Relaxed structures from a DFT study of interstitial O in a stack of amorphous HfO2 between Ti3AlC(001) electrodes

They can include metastable forms and reference structures, such as a clean host or a free molecule. Learned potentials proposed many of the starting structures, and made any amorphous part.

A periodic cell (Al24C16Hf63O127Ti56, net moment 0.1 μB), relaxed in r2SCAN:
286
Lattice="11.7866 0 0 0 11.7866 0 0.6227 -0.4848 26.7096" pbc="T T T"
Al 10.187 2.455 0.024
Ti 4.773 5.003 -0.002
Al 7.44 11.05 0.007
Al 4.402 2.151 0.088
Al 4.605 7.982 0.095
Al 1.634 10.866 0.092
Al 7.414 5.083 0.249
Ti 0.09 6.64 1.817
Ti 8.956 9.588 1.769
Ti 8.952 0.796 1.922
Ti 0.053 3.672 1.934
Ti 2.972 3.674 1.89
Ti 8.992 6.691 1.935
C 7.488 8.088 1.927
Ti 5.961 0.683 1.969
C 1.549 2.171 1.997
C 10.387 5.175 1.96
Ti 3.018 6.554 1.985
Ti 5.99 9.532 1.95
Ti 0.105 9.571 1.999
C 4.492 10.988 2.013
C 10.401 11.051 1.996
Ti 3.015 0.677 2.091
C 7.422 2.192 2.072
Ti 8.89 3.705 2.13
C 4.502 5.106 2.058
Ti 6.003 6.581 2.149
C 1.571 8.069 2.071
Ti 0.1 0.7 2.212
Ti 5.917 3.595 2.201
Ti 3.071 9.495 2.197
Al 10.409 8.107 4.046
Ti 7.533 8.233 4.03
Ti 7.437 2.039 4.141
Al 4.484 2.148 4.128
Al 10.372 2.218 4.1
Ti 1.588 2.326 4.077
Al 1.532 5.119 4.094
Ti 4.337 5.056 4.128
Al 7.479 5.128 4.094
Ti 10.533 5.213 4.064
Ti 1.474 7.916 4.121
Al 4.521 8.05 4.09
Al 1.547 11.006 4.118
Ti 4.641 11.045 4.113
Al 7.45 11.03 4.085
Ti 10.244 10.996 4.087
Ti 5.982 6.594 5.979
Ti 8.94 6.643 6.04
Ti 3.063 9.51 6.046
Ti 3.018 0.703 6.125
Ti 11.798 0.779 6.071
C 1.543 2.187 6.113
Ti 5.967 3.635 6.133
Ti 8.966 3.624 6.142
C 10.397 5.158 6.132
C 7.433 8.085 6.107
Ti 11.836 9.548 6.112
C 7.428 2.184 6.214
C 4.509 5.111 6.219
Ti 3.004 6.546 6.218
C 1.56 8.081 6.194
C 4.485 11.004 6.212
C 10.378 11.056 6.163
Ti 5.948 0.704 6.325
Ti 3.083 3.584 6.337
Ti 11.893 3.701 6.31
Ti 5.995 9.576 6.257
Ti 8.866 9.605 6.286
Ti 8.878 0.706 6.364
Ti 11.889 6.605 6.376
Al 7.461 5.196 7.942
Al 1.498 11.064 7.948
Al 4.581 7.921 7.996
Al 10.317 8.088 8.044
Al 1.694 5.102 8.104
Al 4.439 2.011 8.211
Ti 1.534 2.064 8.164
Al 10.395 2.233 8.215
Ti 10.18 5.212 8.198
Ti 7.449 7.903 8.199
Ti 1.784 8.45 8.216
Al 7.343 11.086 8.242
Ti 7.41 2.42 8.289
Ti 4.856 5.035 8.312
Ti 4.221 10.924 8.329
Ti 10.419 10.916 8.272
O 4.092 1.112 9.92
O 1.638 5.288 9.925
Hf 11.932 6.9 9.946
O 6.719 11.188 9.956
O 1.288 2.254 10.087
O 10.554 2.61 10.056
O 10.665 5.3 10.097
Hf 3.387 6.559 10.223
O 7.416 8.085 10.242
O 4.194 10.075 10.159
O 10.219 10.777 10.24
O 7.321 2.409 10.282
O 4.739 4.955 10.613
O 1.869 8.05 10.601
Hf 6.557 6.143 10.79
Hf 9.338 8.958 10.776
O 1.359 -0.2 10.935
Hf 11.259 0.686 10.863
Hf 0.267 3.941 10.868
Hf 5.951 1.02 11.004
Hf 5.952 9.525 11.061
O 4.997 7.537 11.161
Hf 2.483 9.956 11.19
Hf 2.69 1.584 11.448
O 8.284 5.222 11.415
O 10.928 7.91 11.417
Hf 8.69 3.133 11.675
O 9.542 1.32 11.825
O 0.393 5.849 11.998
O 8.095 10.089 12.017
O 4.542 2.42 12.088
O 2.158 3.589 12.133
O 5.41 11.177 12.174
O 10.567 3.944 12.387
Hf 10.051 6.043 12.444
O 8.73 7.637 12.513
O 0.789 1.61 12.577
O 3.082 6.315 12.579
O 2.975 -0.056 12.739
O 7.151 1.085 12.655
Hf 4.125 4.305 12.678
O 10.99 11.39 12.688
O 3.676 9.203 12.752
O 1.122 9.531 12.838
O 6.186 8.681 12.923
Hf 8.965 -0.154 13.033
O 5.755 5.657 12.984
Hf 1.111 7.5 12.976
O 7.574 3.493 13.284
Hf 4.609 7.519 13.458
Hf 1.022 11.47 13.549
Hf 7.883 8.722 13.942
O 11.183 7.049 13.996
Hf 4.581 10.824 13.982
Hf 1.045 3.094 14.052
O 9.133 5.542 14.346
O 9.545 9.949 14.255
Hf 6.777 1.887 14.493
O 2.969 4 14.489
O 8.705 1.042 14.621
Hf 7.035 5.027 14.607
O 6.827 10.601 14.564
O 5.427 3.525 14.693
O 4.844 0.972 14.752
O 11.24 2.314 14.791
O 2.051 7.593 14.761
O 2.051 1.563 15.01
O 6.901 7.2 14.953
O 4.644 8.96 15.153
O 2.719 10.736 15.2
O 0.713 4.938 15.266
O 4.334 6.49 15.31
O 11.985 11.133 15.359
Hf 10.661 5.901 15.663
Hf 3.815 2.536 15.772
O 7.95 3.238 15.766
Hf 2.564 5.686 15.879
Hf 9.815 1.986 16.034
Hf 10.581 9.812 15.952
Hf 2.812 8.901 16.114
O 8.586 8.981 16.344
Hf 7.55 10.838 16.428
O 9.554 -0.269 16.549
O 6.794 0.927 16.467
O 10.244 4.01 16.61
O 11.114 7.843 16.627
O 6.605 5.247 16.663
Hf 5.781 7.522 16.686
Hf 1.661 0.093 16.816
O 3.476 4.319 16.981
O 9.17 6.278 17.035
O 6.153 9.665 17.241
O 1.997 7.105 17.336
O 1.351 9.83 17.279
O 11.513 1.064 17.368
O 2.246 2.075 17.429
Hf 8.403 4.435 17.423
O 4.929 2.385 17.584
O 3.648 -0.174 17.674
O 3.945 8.712 17.843
O 4.705 6.384 17.935
O 8.957 1.937 18.01
Hf 9.081 7.996 18.134
O 10.426 9.767 18.141
O 7.1 7.406 18.298
Hf 6.893 1.51 18.366
Hf 5.034 4.422 18.383
Hf 0.458 8.358 18.389
O 7.862 11.433 18.501
Hf 9.898 0.036 18.599
Hf 0.555 2.446 18.715
O 6.996 3.538 18.714
Hf 4.931 10.343 18.721
O 1.63 0.324 19.136
Hf 3.513 1.481 19.053
O 11.791 4.309 19.09
O 8.922 5.013 19.323
Hf 3.313 7.128 19.259
O 10.709 7.262 19.383
O 5.433 0.512 19.494
O 10.856 1.582 19.823
O 3.506 5.2 19.765
O 1.456 7.442 19.885
O 2.031 2.76 20.01
O 8.484 8.551 20.01
O 0.475 9.71 20.047
O 4.778 2.99 20.081
O 6.059 5.363 20.091
Hf 10.661 5.344 20.243
O 6.2 9.61 20.195
Hf 6.719 7.377 20.341
O 3.561 10.016 20.27
O 9.36 -0.349 20.652
Hf 7.631 4.133 20.704
O 4.665 7.665 20.662
O 7.641 1.937 20.759
Hf 1.838 11.006 20.938
O 3.441 0.895 21.118
Hf 9.612 1.559 21.339
O 9.648 3.714 21.448
Hf 8.028 10.014 21.351
Hf 4.487 4.785 21.523
O 8.007 6.122 21.488
Hf 11.637 8.34 21.463
Hf 5.36 1.542 21.571
O 0.809 0.766 21.81
O 11.309 6.235 21.907
Hf 4.8 9.501 21.917
Hf 1.885 2.467 21.988
O 6.153 11.325 22.092
O 6.233 3.499 22.192
O 9.85 8.905 22.229
O 6.85 8.423 22.287
O 3.716 3.138 22.5
O 1.368 7.709 22.55
O 0.544 3.849 22.609
O 3.038 5.636 22.649
O 0.629 10.121 22.598
O 5.598 6.047 22.708
O 3.17 10.6 22.76
O 10.49 1.687 23.1
O 3.974 8.315 23.336
O 8.361 10.671 23.281
Hf 1.12 5.821 23.412
Hf 7.416 6.652 23.4
Hf 10.359 3.855 23.575
O 5.188 1.409 23.677
O 8.311 4.612 23.727
Hf 12.064 0.241 23.772
O 2.17 1.525 23.88
Hf 1.996 9.01 23.944
Hf 6.896 -0.107 24.176
Hf 4.219 6.518 24.247
Hf 9.733 9.264 24.243
Hf 6.782 3.375 24.268
Hf 3.623 -0.02 24.573
O 7.779 1.69 24.627
O 11.26 5.347 24.582
O 5.277 10.564 24.608
Hf 3.568 3.006 24.702
O 5.021 4.483 24.664
O 8.662 7.599 24.651
O 11.509 8.339 24.735
O 10.674 10.961 24.689
O 2.216 7.065 24.799
O 2.177 4.463 24.87
O 1.715 10.896 24.92
O 6.126 7.055 25.063
O 10.354 3.108 25.37
O 11.964 1.047 25.678
Ti 10.944 4.699 26.541
Ti 7.928 7.482 26.539
Al 11.277 7.803 26.511
Ti 5.151 10.34 26.63
Ti 1.84 1.51 26.665
Ti 7.932 1.792 26.707
Al 2.097 4.592 26.706
Ti 2.484 7.628 26.703
Ti 11.151 10.989 26.651

A periodic cell (Al24C16Hf63O127Ti56, net moment 0.2 μB), relaxed in r2SCAN:
286
Lattice="11.7866 0 0 0 11.7866 0 0.6227 -0.4848 26.7096" pbc="T T T"
Ti 7.309 2.28 -0.002
Al 10.187 2.454 0.023
Ti 4.774 5 -0.002
Al 7.44 11.051 0.009
Al 4.402 2.151 0.09
Al 4.609 7.984 0.09
Al 1.631 10.874 0.101
Al 7.414 5.085 0.251
Ti 0.093 6.636 1.817
Ti 8.954 9.591 1.773
Ti 8.954 0.798 1.922
Ti 0.051 3.671 1.934
Ti 2.971 3.678 1.891
Ti 8.994 6.694 1.936
C 7.488 8.089 1.931
Ti 5.964 0.683 1.973
C 1.55 2.173 1.999
C 10.386 5.175 1.961
Ti 3.022 6.558 1.978
Ti 5.989 9.533 1.95
Ti 0.103 9.568 2.001
C 4.492 10.99 2.015
C 10.402 11.051 1.998
Ti 3.019 0.682 2.097
C 7.423 2.193 2.073
Ti 8.889 3.706 2.13
C 4.503 5.107 2.059
Ti 6.004 6.581 2.15
C 1.57 8.069 2.072
Ti 0.103 0.698 2.212
Ti 5.917 3.594 2.202
Ti 3.07 9.496 2.191
Al 10.41 8.106 4.049
Ti 7.531 8.234 4.033
Ti 7.441 2.04 4.142
Al 4.485 2.149 4.131
Al 10.373 2.219 4.1
Ti 1.587 2.328 4.079
Al 1.533 5.12 4.094
Ti 4.337 5.059 4.129
Al 7.48 5.129 4.095
Ti 10.534 5.21 4.066
Ti 1.479 7.917 4.121
Al 4.52 8.052 4.091
Al 1.548 11.005 4.119
Ti 4.642 11.043 4.115
Al 7.45 11.031 4.088
Ti 10.245 10.998 4.089
Ti 5.983 6.594 5.981
Ti 8.942 6.643 6.041
Ti 3.064 9.511 6.05
Ti 3.02 0.704 6.126
Ti 11.799 0.779 6.074
C 1.544 2.187 6.115
Ti 5.968 3.636 6.133
Ti 8.967 3.624 6.144
C 10.398 5.158 6.134
C 7.433 8.086 6.109
Ti 11.837 9.548 6.112
C 7.429 2.184 6.216
C 4.509 5.112 6.221
Ti 3.006 6.548 6.222
C 1.56 8.082 6.195
C 4.486 11.004 6.215
C 10.379 11.056 6.165
Ti 5.95 0.703 6.325
Ti 3.083 3.586 6.338
Ti 11.894 3.7 6.312
Ti 5.994 9.575 6.259
Ti 8.866 9.606 6.287
Ti 8.88 0.707 6.367
Ti 11.89 6.605 6.376
Al 7.462 5.196 7.944
Al 1.499 11.064 7.95
Al 4.582 7.921 7.999
Al 10.319 8.089 8.045
Al 1.694 5.103 8.105
Al 4.44 2.012 8.211
Ti 1.535 2.062 8.165
Al 10.395 2.233 8.218
Ti 10.181 5.213 8.199
Ti 7.451 7.903 8.2
Ti 1.783 8.45 8.217
Al 7.343 11.085 8.243
Ti 7.409 2.42 8.291
Ti 4.857 5.034 8.314
Ti 4.222 10.926 8.332
Ti 10.421 10.916 8.274
O 4.091 1.109 9.92
O 1.639 5.287 9.925
Hf 11.933 6.9 9.947
O 6.717 11.188 9.956
O 1.289 2.255 10.087
O 10.554 2.612 10.06
O 10.667 5.299 10.099
Hf 3.388 6.556 10.226
O 7.417 8.084 10.243
O 4.192 10.072 10.158
O 10.217 10.778 10.242
O 7.323 2.406 10.285
O 4.741 4.954 10.614
O 1.87 8.049 10.604
Hf 6.557 6.142 10.791
Hf 9.338 8.958 10.777
Hf 11.257 0.686 10.865
Hf 0.271 3.942 10.87
O 1.356 11.586 10.936
Hf 5.95 1.019 11.005
Hf 5.952 9.524 11.06
O 4.997 7.537 11.161
Hf 2.482 9.956 11.192
Hf 2.69 1.583 11.449
O 8.287 5.226 11.415
O 10.928 7.91 11.417
Hf 8.697 3.139 11.669
O 9.538 1.321 11.828
O 0.395 5.85 11.999
O 8.093 10.089 12.017
O 4.542 2.418 12.087
O 2.159 3.587 12.136
O 5.405 11.173 12.173
O 10.571 3.946 12.39
Hf 10.053 6.046 12.444
O 8.732 7.638 12.515
O 0.788 1.61 12.578
O 3.085 6.311 12.579
O 2.973 -0.057 12.739
O 7.145 1.076 12.659
Hf 4.129 4.301 12.685
O 10.987 11.39 12.69
O 3.673 9.201 12.755
O 1.119 9.531 12.838
O 6.184 8.682 12.923
Hf 8.961 -0.154 13.034
O 5.76 5.657 12.981
Hf 1.113 7.501 12.977
O 7.578 3.489 13.28
Hf 4.609 7.517 13.458
Hf 1.019 11.47 13.548
Hf 7.881 8.722 13.942
O 11.185 7.049 13.997
Hf 4.58 10.822 13.982
Hf 1.042 3.093 14.053
O 9.134 5.542 14.345
O 9.541 9.95 14.257
Hf 6.775 1.886 14.491
O 2.966 3.998 14.49
O 8.703 1.04 14.623
Hf 7.038 5.024 14.604
O 6.823 10.6 14.565
O 5.424 3.526 14.682
O 4.842 0.972 14.752
O 11.238 2.313 14.791
O 2.054 7.591 14.761
O 2.049 1.562 15.011
O 6.901 7.198 14.952
O 4.643 8.956 15.155
O 2.718 10.736 15.201
O 0.712 4.938 15.268
O 4.336 6.483 15.306
O 11.983 11.133 15.359
Hf 10.66 5.901 15.663
Hf 3.812 2.534 15.772
O 7.947 3.239 15.764
Hf 2.565 5.685 15.879
Hf 9.813 1.985 16.034
Hf 10.58 9.812 15.952
Hf 2.809 8.902 16.115
O 8.584 8.981 16.345
Hf 7.548 10.839 16.428
O 9.553 -0.27 16.55
O 6.792 0.927 16.468
O 10.242 4.009 16.609
O 11.112 7.843 16.627
O 6.604 5.245 16.661
Hf 5.78 7.52 16.683
Hf 1.659 0.093 16.816
O 3.475 4.317 16.981
O 9.17 6.278 17.035
O 6.151 9.665 17.24
O 1.995 7.105 17.335
O 1.348 9.83 17.28
O 11.511 1.064 17.368
O 2.244 2.075 17.43
Hf 8.401 4.435 17.423
O 4.928 2.385 17.583
O 3.646 -0.174 17.674
O 3.942 8.712 17.843
O 4.702 6.383 17.932
O 8.955 1.937 18.01
Hf 9.079 7.995 18.135
O 10.423 9.766 18.142
O 7.098 7.406 18.297
Hf 6.891 1.51 18.366
Hf 5.033 4.422 18.381
Hf 0.456 8.358 18.389
O 7.86 11.433 18.501
Hf 9.896 0.035 18.6
Hf 0.553 2.445 18.716
O 6.995 3.538 18.714
Hf 4.93 10.343 18.721
O 1.628 0.324 19.136
Hf 3.511 1.48 19.053
O 11.788 4.309 19.09
O 8.919 5.014 19.323
Hf 3.311 7.127 19.257
O 10.707 7.262 19.384
O 5.431 0.512 19.494
O 10.854 1.581 19.823
O 3.504 5.199 19.762
O 1.455 7.441 19.884
O 2.029 2.76 20.011
O 8.482 8.551 20.01
O 0.473 9.709 20.047
O 4.776 2.99 20.08
O 6.057 5.363 20.09
Hf 10.658 5.343 20.243
O 6.198 9.61 20.195
Hf 6.716 7.377 20.341
O 3.56 10.016 20.27
O 9.357 -0.349 20.652
Hf 7.628 4.133 20.704
O 4.663 7.665 20.66
O 7.638 1.936 20.759
Hf 1.836 11.006 20.939
O 3.439 0.895 21.118
Hf 9.61 1.559 21.34
O 9.645 3.714 21.447
Hf 8.025 10.013 21.352
Hf 4.484 4.784 21.521
O 8.003 6.122 21.489
Hf 11.632 8.339 21.461
Hf 5.358 1.542 21.571
O 0.807 0.765 21.81
O 11.304 6.234 21.907
Hf 4.798 9.501 21.917
Hf 1.883 2.466 21.988
O 6.149 11.325 22.093
O 6.231 3.499 22.192
O 9.846 8.905 22.229
O 6.846 8.423 22.287
O 3.715 3.137 22.5
O 1.363 7.709 22.547
O 0.542 3.848 22.61
O 3.034 5.635 22.645
O 0.627 10.12 22.599
O 5.594 6.047 22.706
O 3.167 10.599 22.759
O 10.489 1.685 23.1
O 3.971 8.314 23.336
O 8.358 10.672 23.281
Hf 1.116 5.819 23.411
Hf 7.411 6.652 23.401
Hf 10.356 3.853 23.576
O 5.186 1.41 23.678
O 8.308 4.612 23.728
Hf 12.063 0.24 23.772
O 2.169 1.524 23.879
Hf 1.995 9.009 23.938
Hf 6.893 -0.108 24.177
Hf 4.213 6.513 24.245
Hf 9.731 9.264 24.242
Hf 6.78 3.374 24.267
Hf 3.621 -0.018 24.576
O 7.777 1.689 24.627
O 11.258 5.345 24.583
O 5.272 10.564 24.608
Hf 3.568 3.006 24.702
O 5.021 4.483 24.664
O 8.657 7.601 24.651
O 11.504 8.337 24.738
O 10.673 10.96 24.691
O 2.212 7.066 24.797
O 2.179 4.465 24.87
O 1.716 10.891 24.92
O 6.118 7.056 25.061
O 10.346 3.106 25.371
O 11.966 1.047 25.677
Ti 10.941 4.697 26.542
Ti 7.936 7.486 26.544
Al 11.272 7.801 26.514
Ti 5.157 10.35 26.634
Ti 1.839 1.511 26.668
Al 2.097 4.594 26.705
Ti 2.48 7.629 26.703
Ti 11.154 10.989 26.652

A periodic cell (Al24C16Hf63O127Ti56), relaxed in r2SCAN:
286
Lattice="11.7866 0 0 0 11.7866 0 0.6227 -0.4848 26.7096" pbc="T T T"
Al 10.185 2.453 0.021
Al 7.439 11.05 0.009
Al 4.403 2.15 0.087
Al 4.606 7.983 0.089
Al 1.629 10.872 0.096
Al 7.414 5.084 0.249
Ti 0.09 6.638 1.816
Ti 8.954 9.59 1.771
Ti 8.952 0.797 1.922
Ti 0.051 3.672 1.933
Ti 2.971 3.676 1.888
Ti 8.992 6.693 1.934
C 7.487 8.088 1.929
Ti 5.988 9.532 1.948
Ti 5.963 0.683 1.972
C 1.548 2.173 1.997
C 10.386 5.175 1.96
Ti 3.02 6.557 1.978
Ti 0.103 9.569 1.999
C 4.491 10.99 2.012
C 10.4 11.051 1.997
Ti 3.016 0.68 2.092
C 7.422 2.193 2.072
Ti 8.889 3.705 2.129
C 4.501 5.106 2.057
Ti 6.002 6.581 2.148
C 1.569 8.069 2.07
Ti 0.1 0.699 2.211
Ti 5.917 3.594 2.2
Ti 3.069 9.496 2.19
Al 10.409 8.107 4.047
Ti 7.53 8.233 4.031
Ti 7.439 2.04 4.141
Al 4.483 2.149 4.128
Al 10.372 2.219 4.099
Ti 1.587 2.327 4.077
Al 1.531 5.12 4.093
Ti 4.336 5.058 4.127
Al 7.479 5.128 4.094
Ti 10.532 5.211 4.064
Ti 1.477 7.917 4.12
Al 4.519 8.052 4.089
Al 1.547 11.005 4.117
Ti 4.639 11.043 4.113
Al 7.449 11.03 4.086
Ti 10.243 10.998 4.088
Ti 5.981 6.595 5.979
Ti 8.94 6.643 6.041
Ti 3.063 9.509 6.048
Ti 3.018 0.703 6.125
Ti 11.797 0.78 6.072
C 1.542 2.187 6.113
Ti 5.968 3.636 6.131
Ti 8.966 3.624 6.142
C 10.397 5.158 6.132
C 7.432 8.086 6.108
Ti 11.836 9.548 6.112
C 7.428 2.184 6.215
C 4.508 5.111 6.219
Ti 3.004 6.546 6.22
C 1.559 8.081 6.194
C 4.484 11.004 6.213
C 10.377 11.056 6.164
Ti 5.948 0.704 6.323
Ti 3.083 3.585 6.336
Ti 11.893 3.701 6.31
Ti 5.993 9.576 6.257
Ti 8.866 9.605 6.286
Ti 8.878 0.707 6.365
Ti 11.888 6.605 6.376
Al 7.461 5.196 7.942
Al 1.498 11.064 7.949
Al 4.581 7.921 7.998
Al 10.317 8.089 8.043
Al 1.693 5.101 8.104
Al 4.439 2.011 8.21
Ti 1.534 2.064 8.164
Al 10.394 2.233 8.216
Ti 10.179 5.213 8.197
Ti 7.45 7.903 8.199
Ti 1.782 8.45 8.216
Al 7.341 11.086 8.242
Ti 7.408 2.42 8.289
Ti 4.856 5.033 8.312
Ti 4.222 10.925 8.33
Ti 10.419 10.916 8.273
O 4.089 1.109 9.92
O 1.637 5.287 9.925
Hf 11.932 6.899 9.946
O 6.715 11.188 9.954
O 1.285 2.252 10.088
O 10.55 2.611 10.058
O 10.664 5.299 10.097
Hf 3.387 6.555 10.223
O 7.416 8.084 10.242
O 4.192 10.073 10.158
O 10.216 10.778 10.24
O 7.322 2.406 10.283
O 4.74 4.954 10.613
O 1.87 8.048 10.602
Hf 6.556 6.142 10.79
Hf 9.337 8.958 10.776
Hf 11.257 0.685 10.864
Hf 0.268 3.941 10.867
O 1.356 11.585 10.937
Hf 5.949 1.019 11.004
Hf 5.951 9.524 11.06
O 4.996 7.537 11.16
Hf 2.483 9.955 11.191
Hf 2.689 1.582 11.448
O 8.285 5.225 11.415
O 10.927 7.91 11.416
Hf 8.695 3.137 11.669
O 9.54 1.322 11.829
O 0.394 5.85 11.997
O 8.092 10.089 12.016
O 4.541 2.418 12.087
O 2.158 3.586 12.134
O 5.406 11.174 12.173
O 10.57 3.946 12.388
Hf 10.052 6.045 12.443
O 8.731 7.638 12.515
O 0.788 1.608 12.579
O 3.084 6.311 12.578
O 2.973 -0.057 12.74
O 7.146 1.078 12.657
Hf 4.127 4.302 12.684
O 10.987 11.388 12.688
O 3.674 9.201 12.753
O 1.119 9.529 12.838
O 6.184 8.68 12.923
Hf 8.962 -0.154 13.032
O 5.758 5.656 12.98
Hf 1.111 7.5 12.975
O 7.578 3.49 13.28
Hf 4.608 7.517 13.457
Hf 1.019 11.468 13.547
Hf 7.881 8.722 13.942
O 11.184 7.048 13.996
Hf 4.58 10.823 13.982
Hf 1.042 3.093 14.052
O 9.134 5.542 14.345
O 9.541 9.95 14.257
Hf 6.775 1.886 14.49
O 2.967 3.998 14.489
O 8.702 1.039 14.623
Hf 7.036 5.024 14.604
O 6.822 10.6 14.565
O 5.424 3.526 14.682
O 4.842 0.973 14.752
O 11.237 2.313 14.79
O 2.054 7.591 14.76
O 2.049 1.563 15.012
O 6.902 7.198 14.953
O 4.642 8.956 15.155
O 2.717 10.736 15.2
O 0.712 4.937 15.267
O 4.336 6.483 15.305
O 11.982 11.134 15.358
Hf 10.66 5.901 15.663
Hf 3.812 2.534 15.771
O 7.948 3.239 15.764
Hf 2.565 5.685 15.877
Hf 9.813 1.985 16.033
Hf 10.58 9.812 15.952
Hf 2.809 8.902 16.114
O 8.584 8.981 16.345
Hf 7.548 10.839 16.427
O 9.553 -0.269 16.549
O 6.792 0.926 16.467
O 10.242 4.009 16.609
O 11.112 7.843 16.627
O 6.602 5.243 16.662
Hf 5.78 7.522 16.683
Hf 1.66 0.095 16.815
O 3.476 4.318 16.979
O 9.169 6.277 17.035
O 6.15 9.666 17.24
O 1.995 7.106 17.334
O 1.347 9.831 17.278
O 11.511 1.065 17.368
O 2.244 2.076 17.43
Hf 8.401 4.434 17.423
O 4.928 2.386 17.582
O 3.646 -0.172 17.674
O 3.941 8.714 17.843
O 4.703 6.386 17.931
O 8.955 1.938 18.009
Hf 9.079 7.995 18.134
O 10.424 9.766 18.141
O 7.097 7.407 18.296
Hf 6.891 1.51 18.365
Hf 5.034 4.423 18.38
Hf 0.456 8.358 18.388
O 7.859 11.434 18.5
Hf 9.896 0.035 18.599
Hf 0.552 2.446 18.715
O 6.995 3.537 18.715
Hf 4.93 10.344 18.72
O 1.628 0.325 19.136
Hf 3.511 1.482 19.053
O 11.788 4.309 19.088
O 8.919 5.015 19.323
Hf 3.311 7.128 19.257
O 10.707 7.262 19.383
O 5.431 0.513 19.493
O 10.854 1.581 19.823
O 3.504 5.199 19.761
O 1.455 7.442 19.883
O 2.028 2.761 20.011
O 8.482 8.551 20.009
O 0.473 9.71 20.046
O 4.775 2.99 20.079
O 6.057 5.363 20.089
Hf 10.659 5.343 20.242
O 6.198 9.61 20.195
Hf 6.716 7.377 20.34
O 3.56 10.017 20.27
O 9.357 -0.35 20.651
Hf 7.628 4.133 20.705
O 4.663 7.666 20.66
O 7.638 1.936 20.759
Hf 1.837 11.006 20.938
O 3.439 0.896 21.117
Hf 9.609 1.558 21.34
O 9.646 3.714 21.446
Hf 8.025 10.013 21.352
Hf 4.483 4.784 21.519
O 8.002 6.123 21.488
Hf 11.633 8.34 21.46
Hf 5.359 1.542 21.57
O 0.808 0.765 21.81
O 11.305 6.234 21.906
Hf 4.799 9.501 21.917
Hf 1.883 2.467 21.989
O 6.151 11.325 22.091
O 6.23 3.499 22.191
O 9.847 8.905 22.228
O 6.846 8.423 22.286
O 3.714 3.138 22.5
O 1.364 7.71 22.547
O 0.541 3.848 22.609
O 3.032 5.636 22.643
O 0.629 10.12 22.598
O 5.592 6.046 22.706
O 3.169 10.6 22.759
O 10.489 1.685 23.099
O 3.972 8.313 23.334
O 8.358 10.67 23.282
Hf 1.116 5.821 23.411
Hf 7.41 6.651 23.401
Hf 10.357 3.852 23.575
O 5.186 1.411 23.676
O 8.307 4.61 23.725
Hf 12.064 0.239 23.771
O 2.168 1.524 23.881
Hf 1.999 9.01 23.937
Hf 6.893 -0.107 24.176
Hf 4.212 6.512 24.245
Hf 9.731 9.261 24.242
Hf 6.78 3.372 24.267
Hf 3.624 -0.016 24.576
O 7.778 1.688 24.627
O 11.258 5.345 24.582
O 8.657 7.597 24.65
O 5.274 10.561 24.604
Hf 3.567 3.006 24.702
O 5.021 4.482 24.663
O 11.502 8.334 24.736
O 10.674 10.958 24.688
O 2.212 7.066 24.796
O 2.18 4.468 24.868
O 1.718 10.892 24.92
O 6.117 7.055 25.061
O 10.348 3.105 25.369
O 11.964 1.044 25.678
Ti 10.942 4.696 26.54
Ti 7.931 7.482 26.542
Al 11.273 7.801 26.514
Ti 5.157 10.348 26.63
Ti 1.837 1.514 26.665
Ti 7.932 1.793 26.706
Ti 5.397 4.518 26.706
Al 2.096 4.594 26.704
Ti 2.479 7.629 26.701
Ti 11.147 10.987 26.651
